Relaxed structures from a DFT study of the reaction N2H4 → NHNH2* + H* (dissociative adsorption) on bare Rh(111)

They can include metastable forms and reference structures, such as a clean host or a free molecule. Learned potentials proposed many of the starting structures, and made any amorphous part.

A slab (H4N2Rh64, net moment 1.2 μB), relaxed in r2SCAN+rVV10 with the first 32 atoms held:
70
Lattice="10.7142 0 0 -5.3571 9.2788 0 0 0 22.5" pbc="T T F"
Rh 0 1.546 6
Rh 2.679 1.546 6
Rh 5.357 1.546 6
Rh 8.036 1.546 6
Rh -1.339 3.866 6
Rh 1.339 3.866 6
Rh 4.018 3.866 6
Rh 6.696 3.866 6
Rh -2.679 6.186 6
Rh 0 6.186 6
Rh 2.679 6.186 6
Rh 5.357 6.186 6
Rh -4.018 8.506 6
Rh -1.339 8.506 6
Rh 1.339 8.506 6
Rh 4.018 8.506 6
Rh 1.339 0.773 8.187
Rh 4.018 0.773 8.187
Rh 6.696 0.773 8.187
Rh 9.375 0.773 8.187
Rh 0 3.093 8.187
Rh 2.679 3.093 8.187
Rh 5.357 3.093 8.187
Rh 8.036 3.093 8.187
Rh -1.339 5.413 8.187
Rh 1.339 5.413 8.187
Rh 4.018 5.413 8.187
Rh 6.696 5.413 8.187
Rh -2.679 7.732 8.187
Rh 0 7.732 8.187
Rh 2.679 7.732 8.187
Rh 5.357 7.732 8.187
Rh 8.033 0.002 10.341
Rh 10.712 -0.001 10.341
Rh 1.338 2.323 10.332
Rh 4.012 2.316 10.334
Rh 9.372 2.319 10.34
Rh -2.678 4.639 10.33
Rh 0.006 4.642 10.339
Rh 5.352 4.633 10.348
Rh -1.334 6.962 10.337
Rh 1.343 6.961 10.343
Rh 4.019 6.956 10.341
Rh 6.695 6.958 10.339
Rh -2.676 9.277 10.333
Rh 5.357 0.017 10.369
Rh 6.686 2.317 10.35
Rh 2.696 4.63 10.371
Rh -0.005 1.547 12.5
Rh 2.639 1.525 12.471
Rh 8.049 1.547 12.499
Rh -1.333 3.87 12.5
Rh 1.327 3.867 12.499
Rh 6.738 3.887 12.472
Rh -2.672 6.19 12.499
Rh 0.001 6.187 12.502
Rh 2.678 6.192 12.502
Rh 5.365 6.199 12.498
Rh -4.019 8.501 12.501
Rh -1.344 8.496 12.498
Rh 1.344 8.502 12.503
Rh 4.017 8.505 12.503
Rh 5.354 1.554 12.581
Rh 4.015 3.859 12.58
N 4.985 2.04 14.623
N 4.418 3.391 14.621
H 4.263 1.391 14.934
H 5.143 4.043 14.918
H 5.792 1.991 15.241
H 3.618 3.445 15.249

A slab (H4N2Rh64, net moment 0.9 μB), relaxed in r2SCAN+rVV10 with the first 32 atoms held:
70
Lattice="10.7142 0 0 -5.3571 9.2788 0 0 0 22.5" pbc="T T F"
Rh 0 1.546 6
Rh 2.679 1.546 6
Rh 5.357 1.546 6
Rh 8.036 1.546 6
Rh -1.339 3.866 6
Rh 1.339 3.866 6
Rh 4.018 3.866 6
Rh 6.696 3.866 6
Rh -2.679 6.186 6
Rh 0 6.186 6
Rh 2.679 6.186 6
Rh 5.357 6.186 6
Rh -4.018 8.506 6
Rh -1.339 8.506 6
Rh 1.339 8.506 6
Rh 4.018 8.506 6
Rh 1.339 0.773 8.187
Rh 4.018 0.773 8.187
Rh 6.696 0.773 8.187
Rh 9.375 0.773 8.187
Rh 0 3.093 8.187
Rh 2.679 3.093 8.187
Rh 5.357 3.093 8.187
Rh 8.036 3.093 8.187
Rh -1.339 5.413 8.187
Rh 1.339 5.413 8.187
Rh 4.018 5.413 8.187
Rh 6.696 5.413 8.187
Rh -2.679 7.732 8.187
Rh 0 7.732 8.187
Rh 2.679 7.732 8.187
Rh 5.357 7.732 8.187
Rh 0 -0.001 10.341
Rh 2.681 0.002 10.336
Rh 8.033 0.002 10.338
Rh 1.342 2.32 10.339
Rh 9.373 2.32 10.338
Rh 0 4.639 10.34
Rh 2.68 4.636 10.34
Rh 5.357 4.635 10.338
Rh 8.035 4.637 10.339
Rh -4.018 6.959 10.341
Rh -1.337 6.961 10.338
Rh 1.338 6.962 10.34
Rh 4.018 6.959 10.341
Rh 5.356 0.01 10.354
Rh 4.025 2.315 10.356
Rh 6.688 2.314 10.358
Rh 0 1.547 12.501
Rh 2.665 1.544 12.492
Rh 8.051 1.547 12.492
Rh -1.337 3.867 12.5
Rh 1.338 3.867 12.501
Rh 4.014 3.874 12.495
Rh 6.702 3.878 12.493
Rh -2.678 6.185 12.501
Rh 0 6.183 12.501
Rh 2.679 6.183 12.501
Rh 5.357 6.186 12.501
Rh -4.02 8.505 12.5
Rh -1.352 8.493 12.49
Rh 1.344 8.495 12.492
Rh 4.019 8.504 12.5
Rh 5.359 1.543 12.617
N 5.385 1.514 14.72
H 4.426 1.604 15.047
H 5.877 2.345 15.044
H 6.916 0.303 15.07
H 0.121 8.844 15.065
N 5.961 0.39 15.428

A slab (H4N2Rh64, net moment 1.2 μB), relaxed in r2SCAN+rVV10 with the first 32 atoms held:
70
Lattice="10.7142 0 0 -5.3571 9.2788 0 0 0 22.5" pbc="T T F"
Rh 0 1.546 6
Rh 2.679 1.546 6
Rh 5.357 1.546 6
Rh 8.036 1.546 6
Rh -1.339 3.866 6
Rh 1.339 3.866 6
Rh 4.018 3.866 6
Rh 6.696 3.866 6
Rh -2.679 6.186 6
Rh 0 6.186 6
Rh 2.679 6.186 6
Rh 5.357 6.186 6
Rh -4.018 8.506 6
Rh -1.339 8.506 6
Rh 1.339 8.506 6
Rh 4.018 8.506 6
Rh 1.339 0.773 8.187
Rh 4.018 0.773 8.187
Rh 6.696 0.773 8.187
Rh 9.375 0.773 8.187
Rh 0 3.093 8.187
Rh 2.679 3.093 8.187
Rh 5.357 3.093 8.187
Rh 8.036 3.093 8.187
Rh -1.339 5.413 8.187
Rh 1.339 5.413 8.187
Rh 4.018 5.413 8.187
Rh 6.696 5.413 8.187
Rh -2.679 7.732 8.187
Rh 0 7.732 8.187
Rh 2.679 7.732 8.187
Rh 5.357 7.732 8.187
Rh 0.003 0 10.34
Rh 8.037 0.003 10.331
Rh 1.34 2.319 10.33
Rh 4.023 2.313 10.349
Rh 9.369 2.322 10.339
Rh -0.005 4.642 10.337
Rh 2.68 4.637 10.339
Rh 5.356 4.636 10.341
Rh 8.032 4.641 10.343
Rh -4.016 6.961 10.341
Rh 1.337 6.958 10.333
Rh 4.02 6.958 10.341
Rh 0.006 9.275 10.335
Rh 6.679 2.31 10.372
Rh -1.339 6.976 10.369
Rh -2.668 9.275 10.351
Rh 8.048 1.547 12.499
Rh -0.006 1.55 12.499
Rh 2.636 1.568 12.473
Rh -1.34 3.868 12.502
Rh 1.333 3.87 12.499
Rh 4.01 3.879 12.498
Rh 6.697 3.872 12.502
Rh -2.683 6.183 12.503
Rh 0.005 6.176 12.497
Rh 2.68 6.181 12.501
Rh 5.357 6.185 12.503
Rh -4.032 8.506 12.499
Rh 1.38 8.484 12.47
Rh 4.023 8.506 12.5
Rh 5.361 1.539 12.581
Rh -1.338 8.514 12.582
N 4.944 1.075 14.623
N -0.954 8.994 14.624
H 4.198 1.715 14.895
H -0.213 8.357 14.915
H 5.726 1.153 15.271
H -1.747 8.922 15.259

A slab (H4N2Rh64, net moment 1.2 μB), relaxed in r2SCAN+rVV10 with the first 32 atoms held:
70
Lattice="10.7142 0 0 -5.3571 9.2788 0 0 0 22.5" pbc="T T F"
Rh 0 1.546 6
Rh 2.679 1.546 6
Rh 5.357 1.546 6
Rh 8.036 1.546 6
Rh -1.339 3.866 6
Rh 1.339 3.866 6
Rh 4.018 3.866 6
Rh 6.696 3.866 6
Rh -2.679 6.186 6
Rh 0 6.186 6
Rh 2.679 6.186 6
Rh 5.357 6.186 6
Rh -4.018 8.506 6
Rh -1.339 8.506 6
Rh 1.339 8.506 6
Rh 4.018 8.506 6
Rh 1.339 0.773 8.187
Rh 4.018 0.773 8.187
Rh 6.696 0.773 8.187
Rh 9.375 0.773 8.187
Rh 0 3.093 8.187
Rh 2.679 3.093 8.187
Rh 5.357 3.093 8.187
Rh 8.036 3.093 8.187
Rh -1.339 5.413 8.187
Rh 1.339 5.413 8.187
Rh 4.018 5.413 8.187
Rh 6.696 5.413 8.187
Rh -2.679 7.732 8.187
Rh 0 7.732 8.187
Rh 2.679 7.732 8.187
Rh 5.357 7.732 8.187
Rh 8.033 0.003 10.341
Rh 1.339 2.323 10.333
Rh 4.012 2.316 10.334
Rh 6.688 2.318 10.349
Rh 9.373 2.319 10.339
Rh -2.679 4.639 10.33
Rh 0.005 4.642 10.337
Rh -1.334 6.963 10.339
Rh 1.342 6.962 10.343
Rh 4.019 6.956 10.342
Rh 6.694 6.957 10.34
Rh -2.676 9.276 10.332
Rh 5.355 9.278 10.341
Rh 5.357 0.019 10.372
Rh 2.694 4.631 10.369
Rh 5.35 4.632 10.35
Rh -0.005 1.548 12.501
Rh 2.64 1.523 12.472
Rh 8.05 1.547 12.498
Rh -1.333 3.869 12.499
Rh 1.329 3.867 12.497
Rh 6.736 3.891 12.473
Rh -2.672 6.189 12.499
Rh 0.002 6.185 12.502
Rh 2.678 6.192 12.503
Rh 5.365 6.197 12.5
Rh -4.019 8.501 12.5
Rh -1.345 8.494 12.499
Rh 1.344 8.502 12.503
Rh 4.017 8.505 12.503
Rh 5.349 1.548 12.581
Rh 4.023 3.86 12.581
N 5.139 2.126 14.621
N 4.261 3.3 14.622
H 6.065 2.418 14.931
H 3.339 3.01 14.944
H 4.773 1.406 15.241
H 4.634 4.024 15.234

A slab (H4N2Rh64, net moment 1.5 μB), relaxed in r2SCAN+rVV10 with the first 32 atoms held:
70
Lattice="10.7142 0 0 -5.3571 9.2788 0 0 0 22.5" pbc="T T F"
Rh 0 1.546 6
Rh 2.679 1.546 6
Rh 5.357 1.546 6
Rh 8.036 1.546 6
Rh -1.339 3.866 6
Rh 1.339 3.866 6
Rh 4.018 3.866 6
Rh 6.696 3.866 6
Rh -2.679 6.186 6
Rh 0 6.186 6
Rh 2.679 6.186 6
Rh 5.357 6.186 6
Rh -4.018 8.506 6
Rh -1.339 8.506 6
Rh 1.339 8.506 6
Rh 4.018 8.506 6
Rh 1.339 0.773 8.187
Rh 4.018 0.773 8.187
Rh 6.696 0.773 8.187
Rh 9.375 0.773 8.187
Rh 0 3.093 8.187
Rh 2.679 3.093 8.187
Rh 5.357 3.093 8.187
Rh 8.036 3.093 8.187
Rh -1.339 5.413 8.187
Rh 1.339 5.413 8.187
Rh 4.018 5.413 8.187
Rh 6.696 5.413 8.187
Rh -2.679 7.732 8.187
Rh 0 7.732 8.187
Rh 2.679 7.732 8.187
Rh 5.357 7.732 8.187
Rh 2.684 0.001 10.341
Rh 5.358 0.002 10.349
Rh 1.343 2.319 10.336
Rh 6.691 2.321 10.339
Rh 9.373 2.319 10.336
Rh 0 4.639 10.334
Rh 2.682 4.64 10.329
Rh 5.356 4.64 10.338
Rh 8.032 4.639 10.335
Rh -1.336 6.964 10.336
Rh 4.019 6.958 10.337
Rh 2.678 9.274 10.339
Rh 5.357 9.276 10.336
Rh 4.019 2.34 10.382
Rh 1.359 6.95 10.374
Rh 6.683 6.952 10.365
Rh -0.008 1.538 12.495
Rh 8.031 1.541 12.496
Rh 2.648 1.552 12.522
Rh 5.379 1.568 12.529
Rh 1.285 3.838 12.482
Rh 6.72 3.85 12.487
Rh -1.349 3.865 12.496
Rh -2.667 6.185 12.493
Rh -0.01 6.183 12.496
Rh 5.406 6.213 12.549
Rh -4.021 8.509 12.497
Rh -1.336 8.477 12.523
Rh 1.356 8.491 12.505
Rh 4.013 8.533 12.488
Rh 3.982 3.877 12.575
Rh 2.655 6.16 12.579
H 4.02 0.773 13.486
N 3.555 5.153 14.143
N 4.757 5.846 14.53
H 3.02 4.837 14.95
H 4.545 6.696 15.05
H 5.384 5.238 15.054

A slab (H4N2Rh64, net moment 1.1 μB), relaxed in r2SCAN+rVV10 with the first 32 atoms held:
70
Lattice="10.7142 0 0 -5.3571 9.2788 0 0 0 22.5" pbc="T T F"
Rh 0 1.546 6
Rh 2.679 1.546 6
Rh 5.357 1.546 6
Rh 8.036 1.546 6
Rh -1.339 3.866 6
Rh 1.339 3.866 6
Rh 4.018 3.866 6
Rh 6.696 3.866 6
Rh -2.679 6.186 6
Rh 0 6.186 6
Rh 2.679 6.186 6
Rh 5.357 6.186 6
Rh -4.018 8.506 6
Rh -1.339 8.506 6
Rh 1.339 8.506 6
Rh 4.018 8.506 6
Rh 1.339 0.773 8.187
Rh 4.018 0.773 8.187
Rh 6.696 0.773 8.187
Rh 9.375 0.773 8.187
Rh 0 3.093 8.187
Rh 2.679 3.093 8.187
Rh 5.357 3.093 8.187
Rh 8.036 3.093 8.187
Rh -1.339 5.413 8.187
Rh 1.339 5.413 8.187
Rh 4.018 5.413 8.187
Rh 6.696 5.413 8.187
Rh -2.679 7.732 8.187
Rh 0 7.732 8.187
Rh 2.679 7.732 8.187
Rh 5.357 7.732 8.187
Rh 0.002 0 10.34
Rh 2.681 0.003 10.342
Rh 5.357 0.007 10.347
Rh 8.033 0.001 10.339
Rh 4.02 2.314 10.321
Rh 9.374 2.314 10.343
Rh 0.004 4.631 10.331
Rh 8.031 4.631 10.33
Rh -1.339 6.962 10.331
Rh 1.342 6.961 10.339
Rh 4.019 6.957 10.337
Rh 6.695 6.958 10.34
Rh 1.357 2.309 10.363
Rh 6.681 2.309 10.373
Rh 2.688 4.633 10.351
Rh 5.348 4.629 10.358
Rh 0.007 1.544 12.501
Rh 8.061 1.528 12.533
Rh -1.326 3.875 12.49
Rh 1.315 3.881 12.484
Rh 6.722 3.906 12.522
Rh -2.673 6.183 12.494
Rh -0.002 6.184 12.494
Rh 2.669 6.205 12.495
Rh 5.37 6.205 12.499
Rh -4.021 8.499 12.5
Rh -1.338 8.461 12.475
Rh 1.346 8.487 12.498
Rh 4.02 8.51 12.499
Rh 5.324 1.539 12.632
Rh 2.681 1.553 12.572
Rh 4.007 3.926 12.551
H 6.734 2.34 13.499
N 3.95 1.781 14.164
N 3.976 3.174 14.536
H 3.933 1.172 14.979
H 3.14 3.432 15.058
H 4.823 3.402 15.056

A slab (H4N2Rh64, net moment 1.5 μB), relaxed in r2SCAN+rVV10 with the first 32 atoms held:
70
Lattice="10.7142 0 0 -5.3571 9.2788 0 0 0 22.5" pbc="T T F"
Rh 0 1.546 6
Rh 2.679 1.546 6
Rh 5.357 1.546 6
Rh 8.036 1.546 6
Rh -1.339 3.866 6
Rh 1.339 3.866 6
Rh 4.018 3.866 6
Rh 6.696 3.866 6
Rh -2.679 6.186 6
Rh 0 6.186 6
Rh 2.679 6.186 6
Rh 5.357 6.186 6
Rh -4.018 8.506 6
Rh -1.339 8.506 6
Rh 1.339 8.506 6
Rh 4.018 8.506 6
Rh 1.339 0.773 8.187
Rh 4.018 0.773 8.187
Rh 6.696 0.773 8.187
Rh 9.375 0.773 8.187
Rh 0 3.093 8.187
Rh 2.679 3.093 8.187
Rh 5.357 3.093 8.187
Rh 8.036 3.093 8.187
Rh -1.339 5.413 8.187
Rh 1.339 5.413 8.187
Rh 4.018 5.413 8.187
Rh 6.696 5.413 8.187
Rh -2.679 7.732 8.187
Rh 0 7.732 8.187
Rh 2.679 7.732 8.187
Rh 5.357 7.732 8.187
Rh 2.681 0 10.335
Rh 8.03 0.004 10.344
Rh 1.34 2.32 10.335
Rh 4.023 2.318 10.334
Rh 6.697 2.321 10.343
Rh 9.37 2.319 10.335
Rh 0.003 4.641 10.334
Rh 5.359 4.637 10.336
Rh -1.335 6.962 10.335
Rh 1.343 6.962 10.341
Rh 4.019 6.956 10.338
Rh 6.695 6.956 10.334
Rh 5.354 9.278 10.337
Rh 5.361 0.025 10.384
Rh 2.699 4.629 10.373
Rh 8.021 4.63 10.365
Rh -0.007 1.544 12.495
Rh 2.622 1.513 12.484
Rh 8.08 1.539 12.515
Rh -1.327 3.869 12.493
Rh 1.326 3.865 12.497
Rh -2.669 6.195 12.493
Rh -0.001 6.184 12.494
Rh 2.683 6.177 12.5
Rh 5.353 6.213 12.487
Rh -4.022 8.496 12.496
Rh -1.36 8.486 12.501
Rh 1.337 8.475 12.525
Rh 4.024 8.494 12.5
Rh 5.296 1.556 12.621
Rh 3.99 3.848 12.57
Rh 6.742 3.908 12.551
H 6.714 0.754 13.489
N 4.862 2.884 14.155
N 6.082 3.552 14.532
H 4.326 2.585 14.967
H 6.701 2.927 15.047
H 5.89 4.402 15.058
